Relaxed structures from a DFT study of CH3F adsorbed on Si-terminated Mo3Si(110)

They can include metastable forms and reference structures, such as a clean host or a free molecule. Learned potentials proposed many of the starting structures, and made any amorphous part.

A slab (CFH3Mo48Si24), relaxed in rev-vdW-DF2 with the first 32 atoms held:
77
Lattice="11.9807 0 0 -3.9936 11.2955 0 0 0 25" pbc="T T F"
Si 5.99 0 6
Si 9.984 1.412 6
Si 1.997 2.824 6
Si 5.99 4.236 6
Si -1.997 5.648 6
Si 1.997 7.06 6
Si 5.99 8.472 6
Si -1.997 9.884 6
Mo 0.499 0.706 6.865
Mo 3.494 0.706 6.865
Mo -0.499 3.53 6.865
Mo 8.486 3.53 6.865
Mo 4.493 6.354 6.865
Mo 7.488 6.354 6.865
Mo 0.499 9.178 6.865
Mo 3.494 9.178 6.865
Mo 7.987 0.706 7.729
Mo 5.99 2.118 7.729
Mo 3.994 3.53 7.729
Mo 1.997 4.942 7.729
Mo 0 6.354 7.729
Mo -1.997 7.766 7.729
Mo 7.987 9.178 7.729
Mo 5.99 10.589 7.729
Mo 1.498 2.118 8.594
Mo 10.483 2.118 8.594
Mo 6.489 4.942 8.594
Mo 9.485 4.942 8.594
Mo 2.496 7.766 8.594
Mo 5.491 7.766 8.594
Mo -1.498 10.589 8.594
Mo 1.498 10.589 8.594
Si 0.01 0.012 9.437
Si 3.985 1.398 9.436
Si 7.996 2.836 9.436
Si -0.012 4.223 9.437
Si 4.001 5.661 9.437
Si 7.979 7.044 9.437
Si 0.005 8.479 9.446
Si 3.983 9.87 9.436
Mo 9.424 0.621 10.316
Mo 6.548 0.789 10.319
Mo 5.431 3.444 10.316
Mo 2.556 3.614 10.316
Mo 1.431 6.275 10.315
Mo -1.435 6.443 10.328
Mo -2.548 9.088 10.315
Mo 6.549 9.263 10.316
Mo 1.997 0.708 11.157
Mo -0.002 2.115 11.16
Mo 9.982 3.528 11.16
Mo 7.986 4.939 11.16
Mo 5.988 6.351 11.16
Mo 3.995 7.767 11.157
Mo 1.994 9.176 11.165
Mo -0.001 10.586 11.165
Mo 4.446 2.052 12.102
Mo 7.537 2.187 12.101
Mo 0.448 4.868 12.093
Mo 3.544 4.998 12.104
Mo 8.433 7.692 12.093
Mo 4.446 10.524 12.102
Mo 7.524 10.655 12.104
Mo -0.444 7.845 12.164
Si 6.036 0.065 12.688
Si 9.937 1.349 12.688
Si 2.04 2.884 12.686
Si 5.947 4.17 12.688
Si -1.952 5.712 12.69
Si 1.969 6.977 12.671
Si 6.033 8.533 12.686
Si -2.066 9.83 12.67
F -0.326 8.008 14.719
H 1.437 8.982 15.078
H -0.056 9.998 15.111
C 0.388 9.035 15.398
H 0.28 8.841 16.471

A slab (CFH3Mo48Si24), relaxed in rev-vdW-DF2 with the first 32 atoms held:
77
Lattice="11.9807 0 0 -3.9936 11.2955 0 0 0 25" pbc="T T F"
Si 5.99 0 6
Si 9.984 1.412 6
Si 1.997 2.824 6
Si 5.99 4.236 6
Si -1.997 5.648 6
Si 1.997 7.06 6
Si 5.99 8.472 6
Si -1.997 9.884 6
Mo 0.499 0.706 6.865
Mo 3.494 0.706 6.865
Mo -0.499 3.53 6.865
Mo 8.486 3.53 6.865
Mo 4.493 6.354 6.865
Mo 7.488 6.354 6.865
Mo 0.499 9.178 6.865
Mo 3.494 9.178 6.865
Mo 7.987 0.706 7.729
Mo 5.99 2.118 7.729
Mo 3.994 3.53 7.729
Mo 1.997 4.942 7.729
Mo 0 6.354 7.729
Mo -1.997 7.766 7.729
Mo 7.987 9.178 7.729
Mo 5.99 10.589 7.729
Mo 1.498 2.118 8.594
Mo 10.483 2.118 8.594
Mo 6.489 4.942 8.594
Mo 9.485 4.942 8.594
Mo 2.496 7.766 8.594
Mo 5.491 7.766 8.594
Mo -1.498 10.589 8.594
Mo 1.498 10.589 8.594
Si 0.009 0.013 9.438
Si 3.984 1.398 9.437
Si 7.997 2.837 9.438
Si -0.01 4.223 9.438
Si 4.004 5.662 9.438
Si 7.977 7.046 9.438
Si 0.01 8.485 9.438
Si 3.984 9.87 9.438
Mo 9.425 0.621 10.318
Mo 6.55 0.791 10.318
Mo 5.431 3.446 10.316
Mo 2.557 3.615 10.314
Mo 1.438 6.268 10.318
Mo -1.437 6.439 10.317
Mo -2.556 9.093 10.318
Mo 6.55 9.263 10.319
Mo 1.998 0.708 11.161
Mo 0.002 2.119 11.162
Mo 9.984 3.53 11.163
Mo 7.987 4.941 11.163
Mo 5.99 6.354 11.163
Mo 3.993 7.765 11.164
Mo 1.997 9.177 11.163
Mo 0 10.589 11.162
Mo 4.446 2.055 12.103
Mo 7.535 2.184 12.104
Mo 0.455 4.875 12.106
Mo 3.535 4.999 12.107
Mo 8.439 7.699 12.104
Mo -0.453 7.83 12.105
Mo 4.448 10.526 12.105
Mo 7.534 10.655 12.106
Si 6.035 0.065 12.688
Si 9.94 1.349 12.688
Si 2.039 2.884 12.688
Si 5.944 4.172 12.688
Si -1.951 5.711 12.687
Si 1.952 6.994 12.688
Si 6.035 8.536 12.689
Si -2.042 9.819 12.685
H 3.374 0.689 14.853
F 1.691 1.7 15.409
C 2.749 0.842 15.747
H -1.668 11.18 16.08
H 3.333 1.31 16.55

A slab (CFH3Mo48Si24), relaxed in rev-vdW-DF2 with the first 32 atoms held:
77
Lattice="11.9807 0 0 -3.9936 11.2955 0 0 0 25" pbc="T T F"
Si 5.99 0 6
Si 9.984 1.412 6
Si 1.997 2.824 6
Si 5.99 4.236 6
Si -1.997 5.648 6
Si 1.997 7.06 6
Si 5.99 8.472 6
Si -1.997 9.884 6
Mo 0.499 0.706 6.865
Mo 3.494 0.706 6.865
Mo -0.499 3.53 6.865
Mo 8.486 3.53 6.865
Mo 4.493 6.354 6.865
Mo 7.488 6.354 6.865
Mo 0.499 9.178 6.865
Mo 3.494 9.178 6.865
Mo 7.987 0.706 7.729
Mo 5.99 2.118 7.729
Mo 3.994 3.53 7.729
Mo 1.997 4.942 7.729
Mo 0 6.354 7.729
Mo -1.997 7.766 7.729
Mo 7.987 9.178 7.729
Mo 5.99 10.589 7.729
Mo 1.498 2.118 8.594
Mo 10.483 2.118 8.594
Mo 6.489 4.942 8.594
Mo 9.485 4.942 8.594
Mo 2.496 7.766 8.594
Mo 5.491 7.766 8.594
Mo -1.498 10.589 8.594
Mo 1.498 10.589 8.594
Si 0.009 0.013 9.436
Si 3.982 1.399 9.437
Si 7.995 2.837 9.437
Si -0.008 4.22 9.437
Si 3.999 5.655 9.446
Si 7.977 7.047 9.436
Si 0.009 8.483 9.437
Si 3.985 9.869 9.436
Mo 9.425 0.62 10.316
Mo 6.55 0.79 10.316
Mo 5.424 3.451 10.315
Mo 2.559 3.619 10.328
Mo 1.446 6.265 10.315
Mo -1.438 6.439 10.316
Mo -2.557 9.092 10.316
Mo 6.548 9.261 10.319
Mo 1.995 0.704 11.16
Mo -0.001 2.116 11.16
Mo 9.982 3.527 11.159
Mo 7.989 4.943 11.157
Mo 5.987 6.352 11.165
Mo 3.993 7.762 11.165
Mo 1.997 9.179 11.157
Mo -0.002 10.586 11.16
Mo 4.441 2.043 12.093
Mo 7.538 2.174 12.104
Mo 0.446 4.869 12.093
Mo 8.439 7.7 12.102
Mo -0.463 7.831 12.104
Mo 4.446 10.523 12.102
Mo 7.537 10.659 12.1
Mo 3.55 5.021 12.164
Si 6.034 0.06 12.686
Si 9.94 1.346 12.688
Si 2.042 2.888 12.69
Si 5.963 4.153 12.67
Si -1.954 5.709 12.686
Si 1.928 7.006 12.671
Si 6.036 8.536 12.688
Si -2.044 9.82 12.688
F 3.663 5.189 14.719
H 5.46 6.08 15.121
H 4.024 7.173 15.062
C 4.404 6.198 15.395
H 4.242 6.045 16.468

A slab (CFH3Mo48Si24), relaxed in rev-vdW-DF2 with the first 32 atoms held:
77
Lattice="11.9807 0 0 -3.9936 11.2955 0 0 0 25" pbc="T T F"
Si 5.99 0 6
Si 9.984 1.412 6
Si 1.997 2.824 6
Si 5.99 4.236 6
Si -1.997 5.648 6
Si 1.997 7.06 6
Si 5.99 8.472 6
Si -1.997 9.884 6
Mo 0.499 0.706 6.865
Mo 3.494 0.706 6.865
Mo -0.499 3.53 6.865
Mo 8.486 3.53 6.865
Mo 4.493 6.354 6.865
Mo 7.488 6.354 6.865
Mo 0.499 9.178 6.865
Mo 3.494 9.178 6.865
Mo 7.987 0.706 7.729
Mo 5.99 2.118 7.729
Mo 3.994 3.53 7.729
Mo 1.997 4.942 7.729
Mo 0 6.354 7.729
Mo -1.997 7.766 7.729
Mo 7.987 9.178 7.729
Mo 5.99 10.589 7.729
Mo 1.498 2.118 8.594
Mo 10.483 2.118 8.594
Mo 6.489 4.942 8.594
Mo 9.485 4.942 8.594
Mo 2.496 7.766 8.594
Mo 5.491 7.766 8.594
Mo -1.498 10.589 8.594
Mo 1.498 10.589 8.594
Si 0.005 0.007 9.446
Si 3.983 1.399 9.436
Si 7.997 2.835 9.437
Si -0.009 4.221 9.436
Si 4.002 5.66 9.436
Si 7.975 7.047 9.437
Si 0.008 8.484 9.437
Si 3.986 9.868 9.437
Mo 9.433 0.617 10.315
Mo 6.549 0.791 10.316
Mo 5.43 3.445 10.316
Mo 2.554 3.613 10.319
Mo 1.438 6.268 10.316
Mo -1.437 6.438 10.316
Mo -2.563 9.099 10.315
Mo 6.552 9.267 10.328
Mo 1.994 0.704 11.165
Mo -0.001 2.114 11.165
Mo 9.984 3.532 11.157
Mo 7.985 4.939 11.16
Mo 5.988 6.352 11.16
Mo 3.992 7.763 11.16
Mo 1.995 9.175 11.16
Mo 0.002 10.591 11.157
Mo 4.446 2.052 12.102
Mo 7.524 2.183 12.104
Mo 0.453 4.875 12.102
Mo 3.543 5.011 12.101
Mo 8.435 7.691 12.093
Mo -0.45 7.822 12.104
Mo 4.44 10.516 12.093
Mo 7.543 10.668 12.165
Si 6.033 0.061 12.686
Si 9.915 1.358 12.67
Si 2.042 2.888 12.688
Si 5.943 4.173 12.688
Si -1.953 5.708 12.686
Si 1.953 6.994 12.688
Si 6.035 8.535 12.69
Si -2.025 9.801 12.671
F 7.654 10.832 14.719
H 1.452 0.447 15.129
H 0.005 1.525 15.066
C 0.394 0.554 15.399
H 0.23 0.397 16.471

A slab (CFH3Mo48Si24), relaxed in rev-vdW-DF2 with the first 32 atoms held:
77
Lattice="11.9807 0 0 -3.9936 11.2955 0 0 0 25" pbc="T T F"
Si 5.99 0 6
Si 9.984 1.412 6
Si 1.997 2.824 6
Si 5.99 4.236 6
Si -1.997 5.648 6
Si 1.997 7.06 6
Si 5.99 8.472 6
Si -1.997 9.884 6
Mo 0.499 0.706 6.865
Mo 3.494 0.706 6.865
Mo -0.499 3.53 6.865
Mo 8.486 3.53 6.865
Mo 4.493 6.354 6.865
Mo 7.488 6.354 6.865
Mo 0.499 9.178 6.865
Mo 3.494 9.178 6.865
Mo 7.987 0.706 7.729
Mo 5.99 2.118 7.729
Mo 3.994 3.53 7.729
Mo 1.997 4.942 7.729
Mo 0 6.354 7.729
Mo -1.997 7.766 7.729
Mo 7.987 9.178 7.729
Mo 5.99 10.589 7.729
Mo 1.498 2.118 8.594
Mo 10.483 2.118 8.594
Mo 6.489 4.942 8.594
Mo 9.485 4.942 8.594
Mo 2.496 7.766 8.594
Mo 5.491 7.766 8.594
Mo -1.498 10.589 8.594
Mo 1.498 10.589 8.594
Si 0.01 0.014 9.438
Si 3.984 1.398 9.438
Si 7.997 2.837 9.438
Si -0.009 4.222 9.437
Si 4.003 5.661 9.438
Si 7.977 7.047 9.438
Si 0.01 8.486 9.438
Si 3.984 9.87 9.438
Mo 9.425 0.621 10.318
Mo 6.55 0.791 10.319
Mo 5.432 3.445 10.318
Mo 2.556 3.615 10.318
Mo 1.437 6.27 10.316
Mo -1.437 6.44 10.314
Mo -2.555 9.092 10.318
Mo 6.55 9.262 10.317
Mo 1.997 0.705 11.163
Mo 0 2.118 11.162
Mo 9.985 3.532 11.161
Mo 7.989 4.943 11.162
Mo 5.991 6.354 11.163
Mo 3.993 7.765 11.163
Mo 1.996 9.177 11.163
Mo 0 10.589 11.164
Mo 4.448 2.054 12.105
Mo 7.534 2.184 12.106
Mo 0.452 4.879 12.103
Mo 3.541 5.008 12.104
Mo 8.442 7.698 12.106
Mo -0.458 7.823 12.107
Mo 4.446 10.523 12.104
Mo 7.534 10.654 12.105
Si 6.035 0.064 12.689
Si 9.938 1.347 12.685
Si 2.041 2.889 12.688
Si 5.947 4.173 12.688
Si -1.954 5.708 12.688
Si 1.951 6.996 12.687
Si 6.036 8.535 12.687
Si -2.042 9.818 12.688
H -0.665 3.479 14.854
F 9.671 4.552 15.413
C -1.259 3.686 15.758
H 10.287 2.756 16.149
H -0.641 4.178 16.521
